Relaxed crystal structures

Fe2OCl4 (C2/c), relaxed in r2SCAN+U+rVV10:
{"group": "C2/c", "cell": {"a": 6.574, "b": 9.547, "c": 11.264, "beta": 103.19}, "sites": [["Fe", "4e", 0, 0.0583, 0.25], ["Fe", "4e", 0, 0.69, 0.25], ["O", "4e", 0, 0.8741, 0.25], ["Cl", "8f", 0.1683, 0.1493, 0.1057], ["Cl", "8f", 0.1709, 0.3999, 0.6068]]}

FeMoCl6 (R3), relaxed in r2SCAN+U+rVV10:
{"group": "R3", "cell": {"a": 6.16, "c": 17.333}, "sites": [["Fe", "3a", 0, 0, 0.3335], ["Mo", "3a", 0, 0, 0.6665], ["Cl", "9b", 0.3467, -0.0077, 0.0794], ["Cl", "9b", 0.646, 0.9909, 0.9208]]}

FeCl3 (R-3), relaxed in PBE+U:
{"group": "R-3", "cell": {"a": 6.241, "c": 20.231}, "sites": [["Fe", "6c", 0, 0, 0.3333], ["Cl", "18f", 0.3676, 0, 0.0681]]}

Fe3OCl6 (P-1), relaxed in r2SCAN+U+rVV10:
{"group": "P-1", "cell": {"a": 3.508, "b": 6.323, "c": 9.715, "alpha": 91.21, "beta": 90.52, "gamma": 105.79}, "sites": [["Fe", "1a", 0, 0, 0], ["Fe", "2i", 0.4367, 0.8801, 0.3325], ["O", "1f", 0.5, 0, 0.5], ["Cl", "2i", 0.0604, 0.1349, 0.2465], ["Cl", "2i", 0.1914, 0.3796, 0.6403], ["Cl", "2i", 0.3634, 0.7437, 0.07]]}
